Relaxed structures: Pm-3m CoAl(110) on Pnma Cr3C2(001)

4 cells of CoAl(110) on 3 of Cr3C2(001), with [001] along [010]; the film is strained by +2.3% and −0.9% in the plane and +0.1% along its normal. The learned potential PET-MAD placed the film on the substrate, for up to three pairs of terminations. DFT then relaxed up to 6 Å on each side of the interface, with the rest of the substrate held and the rest of the film rigid, and the same atoms of each slab alone.

The interface (24 Al, 24 C, 24 Co and 36 Cr atoms), relaxed in r2SCAN+rVV10:
108
Lattice="2.7898 0 0 0 16.2962 0 0 0 35.84" pbc="T T F"
C 2.088 3.154 7.018
C 2.088 8.586 7.018
C 2.088 14.018 7.018
Cr 0.694 1.8 7.178
Cr 0.694 7.232 7.178
Cr 0.694 12.664 7.178
Cr 0.695 4.395 7.56
Cr 0.695 9.827 7.56
Cr 0.695 15.259 7.56
C 2.09 0.463 7.748
C 2.09 5.895 7.748
C 2.09 11.328 7.748
Cr 2.092 2.804 9.106
Cr 2.092 8.236 9.106
Cr 2.092 13.668 9.106
Cr 0.694 0.763 9.323
Cr 0.694 6.195 9.323
Cr 0.694 11.627 9.323
C 0.697 4.19 9.552
C 0.697 9.622 9.552
C 0.697 15.054 9.552
C 2.091 1.323 10.685
C 2.091 6.755 10.685
C 2.091 12.187 10.685
Cr 2.09 4.733 10.906
Cr 2.09 10.165 10.906
Cr 2.09 15.597 10.906
Cr 0.695 2.659 11.283
Cr 0.695 8.091 11.283
Cr 0.695 13.523 11.283
C 0.696 4.903 12.426
C 0.696 10.301 12.437
C 0.696 15.803 12.422
Cr 2.091 1.042 12.718
Cr 2.091 6.463 12.714
Cr 2.091 11.864 12.699
Cr 2.091 3.733 13.239
Cr 2.091 14.66 13.248
Cr 2.091 9.155 13.267
C 0.696 13.104 13.409
C 0.696 2.185 13.556
C 0.696 7.592 13.583
Cr 0.696 5.41 14.614
Cr 0.696 10.768 14.626
Cr 0.696 16.218 14.731
Cr 2.091 12.908 14.943
Cr 2.091 2.053 15.084
Cr 2.091 7.486 15.096
C 2.091 4.047 15.267
C 2.091 9.475 15.345
C 2.091 14.881 15.358
C 0.696 12.209 16.115
C 0.696 1.44 16.436
C 0.696 6.949 16.486
Cr 0.696 3.526 16.618
Cr 0.696 14.167 16.586
Cr 2.091 5.56 16.678
Cr 0.697 8.968 16.675
Cr 2.091 0.116 16.826
Cr 2.091 11.058 16.809
Co 0.699 2.079 18.372
Co 0.698 6.707 18.525
Al 2.094 4.36 18.834
Al 2.093 8.71 18.828
Co 0.698 10.7 18.84
Al 2.095 12.781 18.809
Co 0.7 14.799 18.834
Al 2.095 0.371 19.199
Al 2.094 6.562 20.699
Al 2.095 2.506 20.781
Co 0.699 4.543 20.819
Co 0.699 8.602 20.825
Al 2.094 10.655 20.839
Co 0.7 12.686 20.835
Al 2.095 14.681 20.894
Co 0.7 0.458 21.01
Co 0.7 2.513 22.82
Al 2.095 4.555 22.821
Co 0.699 6.586 22.789
Al 2.094 8.596 22.824
Co 0.699 10.641 22.828
Al 2.095 12.675 22.843
Al 2.095 0.476 22.912
Co 0.7 14.713 22.862
Co 0.7 0.467 24.823
Al 2.094 2.503 24.832
Co 0.7 4.541 24.823
Al 2.094 6.577 24.832
Co 0.7 8.615 24.823
Al 2.094 10.651 24.832
Co 0.7 12.689 24.823
Al 2.094 14.725 24.832
Al 2.094 0.466 26.823
Co 0.699 2.503 26.782
Al 2.094 4.54 26.823
Co 0.699 6.577 26.782
Al 2.094 8.614 26.823
Co 0.699 10.651 26.782
Al 2.094 12.688 26.823
Co 0.699 14.725 26.782
Co 0.7 0.469 28.716
Co 0.7 4.543 28.716
Co 0.7 8.617 28.716
Co 0.7 12.691 28.716
Al 2.094 2.507 28.865
Al 2.094 6.581 28.865
Al 2.094 10.655 28.865
Al 2.094 14.729 28.865

The strained slab of Pm-3m CoAl(110) alone (24 Al and 24 Co atoms), relaxed in r2SCAN+rVV10:
48
Lattice="2.7898 0 0 0 16.2962 0 0 0 24" pbc="T T F"
Al 2.099 0.482 6.95
Al 2.099 4.556 6.949
Al 2.099 8.63 6.949
Al 2.099 12.704 6.95
Co 0.705 2.519 7.106
Co 0.705 6.593 7.106
Co 0.705 10.667 7.106
Co 0.705 14.741 7.106
Co 0.705 0.481 9.037
Al 2.099 2.518 9.009
Co 0.705 4.555 9.037
Al 2.099 6.592 9.009
Co 0.705 8.629 9.037
Al 2.099 10.666 9.009
Co 0.705 12.704 9.037
Al 2.099 14.74 9.009
Al 2.099 0.481 11.001
Co 0.704 2.518 11.012
Al 2.099 4.555 11.001
Co 0.704 6.592 11.012
Al 2.099 8.629 11.001
Co 0.704 10.666 11.012
Al 2.099 12.703 11.001
Co 0.704 14.74 11.012
Co 0.705 0.481 12.99
Al 2.099 2.518 12.999
Co 0.705 4.555 12.99
Al 2.099 6.592 12.999
Co 0.705 8.629 12.99
Al 2.099 10.666 12.999
Co 0.705 12.704 12.99
Al 2.099 14.74 12.999
Co 0.704 2.517 14.948
Co 0.704 6.591 14.948
Co 0.704 10.665 14.948
Co 0.704 14.739 14.948
Al 2.099 0.48 14.989
Al 2.099 4.554 14.989
Al 2.099 8.628 14.989
Al 2.099 12.702 14.989
Co 0.705 0.483 16.883
Co 0.705 4.558 16.883
Co 0.705 8.632 16.883
Co 0.705 12.706 16.883
Al 2.099 2.522 17.032
Al 2.099 6.596 17.032
Al 2.099 10.67 17.032
Al 2.099 14.744 17.032

The interface (24 Al, 24 C, 24 Co and 36 Cr atoms), relaxed in r2SCAN+rVV10:
108
Lattice="2.7898 0 0 0 16.2962 0 0 0 35.84" pbc="T T F"
Cr 0.7 5.384 7.086
Cr 0.7 10.816 7.086
Cr 0.7 16.248 7.086
Cr 2.088 1.985 7.261
Cr 2.088 7.417 7.261
Cr 2.088 12.849 7.261
C 2.094 4.061 7.511
C 2.094 9.493 7.511
C 2.094 14.925 7.511
C 0.695 1.438 8.54
C 0.695 6.87 8.54
C 0.695 12.302 8.54
Cr 0.698 3.42 8.753
Cr 0.698 8.852 8.753
Cr 0.698 14.284 8.753
Cr 2.093 0.064 9.141
Cr 2.093 5.496 9.141
Cr 2.093 10.928 9.141
C 2.093 3.276 10.32
C 2.093 8.708 10.32
C 2.093 14.14 10.32
Cr 0.698 1.73 10.587
Cr 0.698 7.162 10.587
Cr 0.698 12.594 10.587
Cr 0.697 4.431 11.126
Cr 0.697 9.864 11.126
Cr 0.697 15.296 11.126
C 2.093 0.556 11.391
C 2.093 5.989 11.391
C 2.093 11.421 11.391
Cr 2.093 8.233 12.535
Cr 2.093 2.785 12.573
Cr 2.093 13.677 12.595
Cr 0.698 0.737 12.934
Cr 0.698 6.15 12.896
Cr 0.698 11.612 12.922
C 0.698 4.125 13.126
C 0.698 9.579 13.123
C 0.698 15.01 13.171
C 2.092 6.713 14.213
C 2.093 1.317 14.275
C 2.093 12.154 14.288
Cr 2.093 4.702 14.465
Cr 2.092 10.151 14.472
Cr 2.093 15.582 14.504
Cr 0.698 8.06 14.661
Cr 0.698 2.648 14.802
Cr 0.698 13.477 14.784
C 0.698 4.925 15.926
C 0.698 10.372 15.961
C 0.698 15.882 16.064
Cr 2.093 1.07 16.342
Cr 2.093 6.46 16.263
Cr 2.093 11.835 16.419
Cr 2.093 9.052 16.591
Cr 2.093 14.564 16.644
C 0.698 7.694 16.703
Cr 2.093 3.775 16.765
C 0.698 2.327 17.137
C 0.698 13.113 17.173
Co 0.698 15.896 18.514
Co 0.698 7.724 18.608
Al 2.093 5.578 18.743
Al 2.093 1.614 18.812
Co 0.698 3.541 18.835
Al 2.094 9.906 18.846
Co 0.698 11.922 18.758
Al 2.094 13.836 18.91
Co 0.698 5.699 20.727
Al 2.094 7.73 20.682
Al 2.094 15.883 20.684
Co 0.698 1.603 20.785
Al 2.093 3.648 20.802
Co 0.699 9.77 20.779
Al 2.094 11.817 20.785
Co 0.699 13.854 20.826
Al 2.094 5.707 22.742
Co 0.699 7.732 22.72
Co 0.699 15.879 22.726
Al 2.094 1.607 22.762
Co 0.699 3.663 22.764
Al 2.094 9.761 22.761
Co 0.699 11.803 22.767
Al 2.094 13.851 22.781
Co 0.699 1.621 24.738
Al 2.093 3.658 24.747
Co 0.699 5.695 24.738
Al 2.093 7.732 24.747
Co 0.699 9.769 24.738
Al 2.093 11.806 24.747
Co 0.699 13.844 24.738
Al 2.093 15.88 24.747
Al 2.093 1.62 26.738
Co 0.698 3.657 26.697
Al 2.093 5.694 26.738
Co 0.698 7.731 26.697
Al 2.093 9.768 26.738
Co 0.698 11.806 26.697
Al 2.093 13.842 26.738
Co 0.698 15.88 26.697
Co 0.699 1.623 28.631
Co 0.699 5.697 28.631
Co 0.699 9.772 28.631
Co 0.699 13.846 28.631
Al 2.093 3.662 28.78
Al 2.093 7.736 28.78
Al 2.093 11.81 28.78
Al 2.093 15.884 28.78
